Relaxed crystal structures

Sn2Sb2Te2Se3 (P-3m1), relaxed in r2SCAN:
{"group": "P-3m1", "cell": {"a": 4.237, "c": 17.403}, "sites": [["Se", "1a", 0, 0, 0], ["Sn", "2d", "1/3", "2/3", 0.1011], ["Se", "2d", "2/3", "1/3", 0.1994], ["Sb", "2c", 0, 0, 0.3044], ["Te", "2d", "1/3", "2/3", 0.4026]]}

Bi2Sn2Se5 (P-3m1), relaxed in r2SCAN:
{"group": "P-3m1", "cell": {"a": 4.203, "c": 17.057}, "sites": [["Se", "1a", 0, 0, 0], ["Sn", "2d", "1/3", "2/3", 0.1044], ["Se", "2d", "2/3", "1/3", 0.2063], ["Bi", "2c", 0, 0, 0.321], ["Se", "2d", "1/3", "2/3", 0.4097]]}

PbSnSe4 (P4122), relaxed in r2SCAN:
{"group": "P4_122", "cell": {"a": 7.858, "c": 11.115}, "sites": [["Pb", "4a", 0, 0.258, 0], ["Sn", "4b", 0.5, 0.2582, 0], ["Se", "8d", 0.2595, 0.0087, 0.0039], ["Se", "8d", 0.2592, 0.5072, -0.0049]]}

SnSe2 (I-42d), relaxed in r2SCANh:
{"group": "I-42d", "cell": {"a": 6.095, "c": 10.47}, "sites": [["Sn", "4a", 0, 0, 0], ["Se", "8d", 0.2547, 0.25, 0.125]]}

SnGeSe4 (P4122), relaxed in r2SCAN:
{"group": "P4_122", "cell": {"a": 7.549, "c": 10.621}, "sites": [["Sn", "4a", 0, 0.2617, 0], ["Ge", "4b", 0.5, 0.2622, 0], ["Se", "8d", 0.2624, 0.0154, 0.0052], ["Se", "8d", 0.2627, 0.5068, -0.0079]]}

HfSnSe4 (P4122), relaxed in r2SCAN:
{"group": "P4_122", "cell": {"a": 7.746, "c": 10.748}, "sites": [["Sn", "4a", 0, 0.2492, 0], ["Hf", "4b", 0.5, 0.2654, 0], ["Se", "8d", 0.2563, 0.0082, -0.0005], ["Se", "8d", 0.2522, 0.5025, -0.0016]]}

Sn4TeSe7 (R3m), relaxed in r2SCAN:
{"group": "R3m", "cell": {"a": 7.864, "c": 18.929}, "sites": [["Sn", "3a", 0, 0, 0], ["Sn", "9b", 0.8318, 0.1682, 0.1672], ["Te", "3a", 0, 0, 0.2616], ["Se", "3a", 0, 0, 0.7516], ["Se", "9b", 0.1622, 0.8378, 0.0846], ["Se", "9b", 0.8371, 0.1629, 0.9158]]}

OsSn2 (Cmce), relaxed in r2SCANh:
{"group": "Cmce", "cell": {"a": 11.844, "b": 9.054, "c": 9.209}, "sites": [["Os", "8d", 0.2226, 0, 0], ["Os", "8f", 0.5, 0.2971, 0.1937], ["Sn", "16g", 0.127, 0.2701, 0.0428], ["Sn", "16g", 0.3738, 0.0374, 0.2325]]}

Sn7GeSe16 (R-3m), relaxed in r2SCAN:
{"group": "R-3m", "cell": {"a": 7.729, "c": 37.275}, "sites": [["Ge", "3a", 0, 0, 0], ["Sn", "3b", 0, 0, 0.5], ["Sn", "18h", 0.1664, 0.8336, 0.0822], ["Se", "18h", 0.8398, 0.1602, 0.0391], ["Se", "18h", 0.4991, 0.5009, 0.1242], ["Se", "6c", 0, 0, 0.1241], ["Se", "6c", 0, 0, 0.3742]]}

Sn11GeSe24 (P-3m1), relaxed in r2SCAN:
{"group": "P-3m1", "cell": {"a": 7.729, "c": 18.732}, "sites": [["Ge", "1a", 0, 0, 0], ["Sn", "6i", 0.1664, 0.8336, 0.1634], ["Sn", "2d", "1/3", "2/3", 0.3314], ["Sn", "3f", 0.5, 0, 0.5], ["Se", "6i", 0.8398, 0.1602, 0.0776], ["Se", "2d", "1/3", "2/3", 0.0811], ["Se", "6i", 0.4991, 0.5009, 0.247], ["Se", "2c", 0, 0, 0.2469], ["Se", "6i", 0.1681, 0.8319, 0.4161], ["Se", "2d", "2/3", "1/3", 0.4169]]}
